Relaxed structures: Fd-3m Ti2C(110) on Fm-3m Cu(110)

1 cell of Ti2C(110) on 6 of Cu(110), with [1-10] along [1-1-1]; the film is strained by +1.5% and +1.5% in the plane and −0.8% along its normal. The learned potential PET-MAD placed the film on the substrate, for up to three pairs of terminations. DFT then relaxed up to 6 Å on each side of the interface, with the rest of the substrate held and the rest of the film rigid, and the same atoms of each slab alone.

The interface (16 C, 60 Cu and 32 Ti atoms), relaxed in r2SCAN+rVV10:
108
Lattice="5.0479 3.5694 0 -5.0479 7.1388 0 0 0 38.4" pbc="T T F"
Cu -1.258 1.783 7.366
Cu 1.266 1.783 7.366
Cu -3.782 5.352 7.366
Cu -1.258 5.352 7.366
Cu 1.266 5.352 7.366
Cu -1.258 8.921 7.366
Cu -2.52 3.568 8.501
Cu 0.004 3.568 8.501
Cu 2.528 3.568 8.501
Cu -5.044 7.137 8.501
Cu -2.52 7.137 8.501
Cu 0.004 7.137 8.501
Cu -1.257 1.785 9.799
Cu 1.267 1.785 9.799
Cu -3.781 5.354 9.799
Cu -1.257 5.354 9.799
Cu 1.267 5.354 9.799
Cu -1.257 8.924 9.799
Cu 0.001 0 11.034
Cu -2.523 3.569 11.034
Cu 0.001 3.569 11.034
Cu 2.525 3.569 11.034
Cu -2.523 7.139 11.034
Cu 0.001 7.139 11.034
Cu -1.262 1.785 12.272
Cu 1.262 1.785 12.272
Cu -3.786 5.354 12.272
Cu -1.262 5.354 12.272
Cu 1.262 5.354 12.272
Cu -1.262 8.924 12.272
Cu 2.514 3.544 13.494
Cu -0.012 3.565 13.526
Cu -0.015 7.154 13.539
Cu 2.507 7.159 13.492
Cu -0.001 10.691 13.548
Cu -2.529 7.128 13.563
Cu 1.221 5.335 14.711
Cu 3.784 5.344 14.696
Cu 1.246 1.762 14.814
Cu -1.29 5.349 14.833
Cu -1.268 8.926 14.817
Cu 1.236 8.947 14.854
Cu 2.517 3.573 15.932
Cu 2.418 7.095 15.896
Cu -0.071 7.13 16.046
Cu 0 3.589 16.057
Cu -5.025 7.145 16.125
Cu -2.505 7.137 16.127
Cu -1.318 1.899 17.088
Cu 1.181 5.424 17.18
Cu -1.182 8.968 17.347
Cu 1.24 1.803 17.36
Cu -1.599 4.898 17.446
Cu 1.161 7.769 18.126
Cu 2.471 3.603 18.308
Cu -3.45 6.49 18.267
Cu -0.982 6.837 18.526
Cu -0.323 0.63 18.768
Ti 0.227 4.41 19.282
Ti 2.756 6.18 19.302
Cu -2.648 8.406 19.572
Cu -0.291 9.18 19.72
Ti -2.201 5.375 20.552
C -1.06 3.577 20.681
C 1.497 5.306 20.725
Ti 0.274 6.991 20.735
Ti 0.164 1.869 20.806
Ti 2.791 3.639 20.804
Ti 0.153 4.522 22.131
Ti 2.78 6.199 22.144
C -1.07 6.259 22.139
C 4.046 4.481 22.227
Ti -2.222 8.014 22.249
Ti 0.22 9.885 22.27
Ti 0.224 1.697 23.719
Ti 2.888 3.571 23.711
Ti -2.268 5.486 23.679
Ti 0.117 7.148 23.682
C -3.534 7.167 23.711
C -1.005 8.936 23.71
Ti -2.243 7.994 25.147
Ti 0.209 9.88 25.146
C 4.033 4.475 25.214
C -1.018 6.261 25.213
Ti 0.209 4.525 25.281
Ti 2.806 6.21 25.278
Ti 0.141 1.815 26.715
C -1.015 3.583 26.709
Ti 2.79 3.692 26.718
Ti -2.173 5.352 26.718
C 1.509 5.368 26.707
Ti 0.228 7.048 26.715
Ti 0.213 4.522 28.134
Ti 2.801 6.216 28.136
C 4.032 4.478 28.225
C -1.012 6.262 28.225
Ti -2.251 8.015 28.208
Ti 0.224 9.866 28.209
Ti 0.193 1.682 29.734
Ti 2.904 3.599 29.739
Ti -2.221 5.488 29.734
Ti 0.116 7.139 29.738
C -3.538 7.155 29.665
C -1.013 8.938 29.669
Ti -2.251 8.008 31.047
Ti 0.221 9.869 31.048
C 4.171 4.292 31.115
C -1.152 6.448 31.115

The strained slab of Fd-3m Ti2C(110) alone (16 C and 32 Ti atoms), relaxed in r2SCAN+rVV10:
48
Lattice="5.0479 3.5694 0 -5.0479 7.1388 0 0 0 25.6" pbc="T T F"
Ti 0.195 4.466 6.923
Ti 2.749 6.21 6.923
Ti 0.092 1.807 8.238
Ti 2.737 3.677 8.239
Ti -2.198 5.307 8.239
Ti 0.201 7.004 8.239
C -1.055 3.557 8.28
C 1.47 5.341 8.28
C 4.009 4.427 9.7
Ti 0.163 4.512 9.708
Ti 2.778 6.169 9.707
C -1.069 6.254 9.701
Ti -2.292 7.984 9.806
Ti 0.184 9.836 9.806
Ti 0.178 1.656 11.23
Ti 2.851 3.546 11.231
Ti -2.286 5.456 11.231
C -3.578 7.125 11.248
Ti 0.089 7.135 11.231
C -1.054 8.91 11.248
Ti -2.28 7.968 12.685
Ti 0.172 9.853 12.683
C 3.996 4.448 12.751
Ti 0.172 4.498 12.818
C -1.056 6.234 12.75
Ti 2.769 6.183 12.815
C -1.052 3.556 14.246
C 1.472 5.341 14.245
Ti 0.104 1.789 14.253
Ti 2.753 3.665 14.255
Ti -2.21 5.325 14.255
Ti 0.19 7.021 14.253
Ti 0.176 4.496 15.672
Ti 2.764 6.19 15.674
Ti -2.288 7.988 15.745
Ti 0.187 9.839 15.747
C 3.995 4.451 15.763
C -1.05 6.235 15.762
C -3.575 7.128 17.202
C -1.051 8.911 17.207
Ti 0.155 1.656 17.272
Ti 2.866 3.572 17.276
Ti -2.258 5.462 17.271
Ti 0.079 7.112 17.275
Ti -2.288 7.981 18.585
Ti 0.184 9.842 18.585
C 4.133 4.265 18.652
C -1.189 6.422 18.652

The interface (16 C, 60 Cu and 32 Ti atoms), relaxed in r2SCAN+rVV10:
108
Lattice="5.0479 3.5694 0 -5.0479 7.1388 0 0 0 38.4" pbc="T T F"
Cu -1.258 1.783 7.324
Cu 1.266 1.783 7.324
Cu -3.782 5.352 7.324
Cu -1.258 5.352 7.324
Cu 1.266 5.352 7.324
Cu -1.258 8.921 7.324
Cu -2.52 3.568 8.46
Cu 0.004 3.568 8.46
Cu 2.528 3.568 8.46
Cu -5.044 7.137 8.46
Cu -2.52 7.137 8.46
Cu 0.004 7.137 8.46
Cu -1.257 1.785 9.757
Cu 1.267 1.785 9.757
Cu -3.781 5.354 9.757
Cu -1.257 5.354 9.757
Cu 1.267 5.354 9.757
Cu -1.257 8.924 9.757
Cu 0.001 0 10.992
Cu -2.523 3.569 10.992
Cu 0.001 3.569 10.992
Cu 2.525 3.569 10.992
Cu -2.523 7.139 10.992
Cu 0.001 7.139 10.992
Cu -1.262 1.785 12.23
Cu 1.262 1.785 12.23
Cu -3.786 5.354 12.23
Cu -1.262 5.354 12.23
Cu 1.262 5.354 12.23
Cu -1.262 8.924 12.23
Cu -0.014 7.161 13.445
Cu -0.007 3.546 13.453
Cu 2.526 3.558 13.502
Cu 2.514 7.132 13.481
Cu -2.532 7.153 13.503
Cu 0.006 10.697 13.512
Cu -1.304 5.324 14.674
Cu 1.262 5.351 14.655
Cu 1.27 1.8 14.775
Cu 3.785 5.329 14.773
Cu 1.241 8.906 14.808
Cu -1.28 8.969 14.816
Cu -0.135 7.086 15.833
Cu 0.008 3.583 15.885
Cu -2.512 3.558 15.993
Cu -2.567 7.133 15.995
Cu 2.553 3.619 16.09
Cu -4.994 7.15 16.061
Cu 1.179 5.497 17.067
Cu -1.395 5.393 17.174
Cu -1.172 1.798 17.324
Cu 1.476 1.798 17.314
Cu 0.91 8.198 17.545
Cu -0.959 9.922 18.08
Cu 0.1 3.63 18.242
Cu -1.411 7.661 18.213
Cu -3.514 6.671 18.384
Cu 2.319 4.234 18.726
C -1.118 2.443 19.295
Ti -2.281 4.176 19.282
Ti 0.172 6.072 19.34
Cu -0.013 0.84 19.674
Cu 2.205 2.075 19.714
Ti 0.109 8.706 20.536
C -1.089 5.202 20.738
Ti -2.3 6.937 20.738
C 1.438 7.021 20.723
Ti 0.093 3.443 20.796
Ti 2.726 5.357 20.86
C -1.074 7.963 22.146
Ti -2.328 4.329 22.177
Ti 0.121 6.218 22.158
Ti 0.195 0.864 22.315
Ti 2.775 2.539 22.29
C -1.064 2.606 22.292
C 1.498 1.711 23.749
Ti 0.207 3.386 23.747
C 4.024 3.483 23.743
Ti -2.263 7.173 23.722
Ti 0.107 8.849 23.682
Ti 2.859 5.252 23.769
Ti 0.204 0.868 25.18
C -1.02 2.602 25.247
Ti 2.8 2.552 25.181
C -1.024 7.958 25.246
Ti -2.247 4.337 25.311
Ti 0.203 6.221 25.315
Ti 0.136 3.513 26.746
C -1.02 5.279 26.744
Ti 2.785 5.387 26.749
C 1.504 7.063 26.743
Ti -2.176 7.048 26.757
Ti 0.222 8.742 26.754
Ti 0.213 0.87 28.232
Ti 2.805 2.557 28.244
Ti -2.249 4.341 28.183
Ti 0.207 6.218 28.167
C -1.027 2.616 28.254
C -1.009 7.946 28.268
C 1.517 1.695 29.687
Ti 0.248 3.365 29.693
C 4.044 3.48 29.683
Ti 2.891 5.235 29.696
Ti -2.22 7.176 29.794
Ti 0.122 8.831 29.793
Ti 0.193 0.888 31.036
Ti 2.798 2.562 31.097
C -1.142 8.133 31.159

The strained slab of Fd-3m Ti2C(110) alone (16 C and 32 Ti atoms), relaxed in r2SCAN+rVV10:
48
Lattice="5.0479 3.5694 0 -5.0479 7.1388 0 0 0 25.6" pbc="T T F"
C -1.139 2.822 6.855
Ti -2.254 4.4 6.941
Ti 0.25 6.213 6.967
Ti 0.143 3.485 8.228
Ti 2.857 5.404 8.228
C -0.985 5.285 8.32
Ti -2.125 7.068 8.282
C 1.536 7.068 8.32
Ti 0.235 8.737 8.283
C -0.981 2.599 9.751
Ti -2.224 4.357 9.764
Ti 0.237 6.23 9.759
C -0.996 7.974 9.764
Ti 0.243 0.868 9.856
Ti 2.828 2.567 9.869
C 1.531 1.718 11.303
Ti 0.241 3.393 11.282
C 4.061 3.507 11.303
Ti 2.912 5.282 11.283
Ti -2.226 7.184 11.29
Ti 0.159 8.87 11.29
Ti 0.235 0.88 12.735
Ti 2.831 2.564 12.736
C -0.989 2.614 12.802
C -0.993 7.97 12.801
Ti -2.216 4.349 12.866
Ti 0.235 6.233 12.87
Ti 0.167 3.525 14.301
C -0.988 5.291 14.299
Ti 2.816 5.399 14.304
Ti -2.145 7.06 14.312
C 1.535 7.075 14.298
Ti 0.253 8.754 14.309
Ti -2.218 4.353 15.738
Ti 0.238 6.231 15.721
Ti 0.244 0.881 15.787
C -0.996 2.628 15.809
Ti 2.836 2.569 15.799
C -0.978 7.958 15.823
C 1.548 1.707 17.242
Ti 0.279 3.377 17.248
C 4.075 3.492 17.238
Ti 2.922 5.247 17.25
Ti -2.189 7.189 17.348
Ti 0.153 8.843 17.348
Ti 0.224 0.9 18.591
Ti 2.829 2.574 18.652
C -1.111 8.145 18.714

The interface (16 C, 60 Cu and 32 Ti atoms), relaxed in r2SCAN+rVV10:
108
Lattice="5.0479 3.5694 0 -5.0479 7.1388 0 0 0 38.4" pbc="T T F"
Cu -1.258 1.783 7.273
Cu 1.266 1.783 7.273
Cu -3.782 5.352 7.273
Cu -1.258 5.352 7.273
Cu 1.266 5.352 7.273
Cu -1.258 8.921 7.273
Cu -2.52 3.568 8.408
Cu 0.004 3.568 8.408
Cu 2.528 3.568 8.408
Cu -5.044 7.137 8.408
Cu -2.52 7.137 8.408
Cu 0.004 7.137 8.408
Cu -1.257 1.785 9.706
Cu 1.267 1.785 9.706
Cu -3.781 5.354 9.706
Cu -1.257 5.354 9.706
Cu 1.267 5.354 9.706
Cu -1.257 8.924 9.706
Cu 0.001 0 10.941
Cu -2.523 3.569 10.941
Cu 0.001 3.569 10.941
Cu 2.525 3.569 10.941
Cu -2.523 7.139 10.941
Cu 0.001 7.139 10.941
Cu -1.262 1.785 12.179
Cu 1.262 1.785 12.179
Cu -3.786 5.354 12.179
Cu -1.262 5.354 12.179
Cu 1.262 5.354 12.179
Cu -1.262 8.924 12.179
Cu -0.021 3.6 13.422
Cu 5.016 3.574 13.424
Cu -2.565 7.139 13.422
Cu -0.025 7.126 13.415
Cu 2.503 7.155 13.443
Cu 2.494 3.582 13.484
Cu 1.19 1.826 14.698
Cu -1.322 5.396 14.692
Cu 3.736 5.382 14.666
Cu -1.358 8.908 14.682
Cu 1.169 8.906 14.669
Cu 1.262 5.382 14.755
Cu 4.912 3.544 15.875
Cu -0.055 3.658 15.871
Cu -2.744 7.124 15.879
Cu -0.064 7.144 15.895
Cu -2.562 3.668 15.975
Cu 2.46 3.559 16.154
Cu 3.644 5.425 17.134
Cu 1.042 1.87 17.233
Cu -1.451 8.627 17.165
Cu 1.137 5.552 17.308
Cu -1.462 5.666 17.28
Cu 1.091 8.844 17.26
Cu 4.469 3.299 18.193
Cu -0.295 3.858 18.205
Cu 2.44 7.139 18.535
Cu -2.85 7.271 18.452
C 0.625 5.393 19.287
Ti 1.921 3.729 19.406
Cu -0.458 7.196 19.522
Ti -0.537 1.784 19.579
C -4.37 7.126 19.618
Cu -3.435 5.331 19.919
Ti -0.58 4.544 20.801
C 0.667 2.761 20.914
C 3.124 4.564 20.921
Ti 1.805 6.231 20.862
Ti -3.246 8.092 20.991
Ti -0.655 9.975 20.967
Ti 1.824 3.72 22.34
Ti -0.633 1.846 22.381
C 0.56 5.433 22.358
Ti -3.245 5.47 22.523
C -4.476 7.228 22.457
Ti -0.651 7.16 22.47
Ti -0.658 4.642 23.897
C -1.942 6.314 23.935
Ti 1.716 6.322 23.904
Ti -3.229 7.992 23.944
C 0.564 8.095 23.929
Ti -0.581 9.874 23.934
C 0.57 5.42 25.434
Ti -3.25 5.469 25.367
C -4.474 7.203 25.435
Ti -0.654 7.154 25.369
Ti -0.653 1.799 25.499
Ti 1.797 3.684 25.502
C 0.574 2.742 26.934
Ti -0.585 4.509 26.938
C 3.098 4.527 26.933
Ti 1.818 6.206 26.934
Ti -3.319 8.115 26.935
Ti -0.67 9.99 26.938
Ti -0.653 1.801 28.374
Ti 1.798 3.69 28.374
C 0.587 5.406 28.447
Ti -3.247 5.482 28.425
Ti -0.642 7.148 28.425
C -4.483 7.221 28.448
Ti -0.691 4.646 29.886
C -1.946 6.312 29.882
Ti 1.732 6.36 29.885
Ti -3.2 7.978 29.884
C 0.577 8.099 29.879
Ti -0.572 9.84 29.888
Ti -3.235 5.454 31.237
Ti -0.647 7.153 31.237

The strained slab of Fd-3m Ti2C(110) alone (16 C and 32 Ti atoms), relaxed in r2SCAN+rVV10:
48
Lattice="5.0479 3.5694 0 -5.0479 7.1388 0 0 0 25.6" pbc="T T F"
C 0.246 0.327 6.884
C 0.541 5.265 6.884
Ti -0.864 1.897 7.006
Ti 1.651 3.695 7.006
Ti -0.738 4.616 8.277
Ti 1.579 6.254 8.277
Ti -3.523 8.114 8.276
Ti -0.792 10.046 8.277
C 0.394 2.796 8.359
C 2.918 4.581 8.359
Ti -0.846 1.872 9.815
Ti 1.633 3.72 9.815
C 0.389 5.48 9.803
C -4.649 7.251 9.803
Ti -3.422 5.515 9.92
Ti -0.838 7.216 9.92
Ti -0.837 4.689 11.334
Ti 1.543 6.372 11.333
Ti -3.422 8.042 11.333
Ti -0.755 9.928 11.334
C -2.13 6.366 11.353
C 0.394 8.15 11.353
Ti -3.428 5.524 12.785
Ti -0.832 7.208 12.787
Ti -0.831 1.854 12.917
Ti 1.62 3.738 12.92
C 0.393 5.475 12.852
C -4.652 7.258 12.853
C 0.397 2.797 14.353
Ti -0.762 4.563 14.356
C 2.92 4.581 14.351
Ti 1.641 6.26 14.352
Ti -3.496 8.169 14.353
Ti -0.847 10.045 14.356
Ti -0.83 1.856 15.792
Ti 1.621 3.744 15.792
Ti -3.424 5.536 15.843
Ti -0.819 7.203 15.844
C 0.41 5.461 15.865
C -4.66 7.275 15.866
Ti -0.868 4.7 17.304
C -2.123 6.366 17.3
Ti 1.555 6.415 17.303
Ti -3.377 8.032 17.302
C 0.4 8.154 17.297
Ti -0.75 9.894 17.306
Ti -3.412 5.508 18.655
Ti -0.824 7.207 18.655
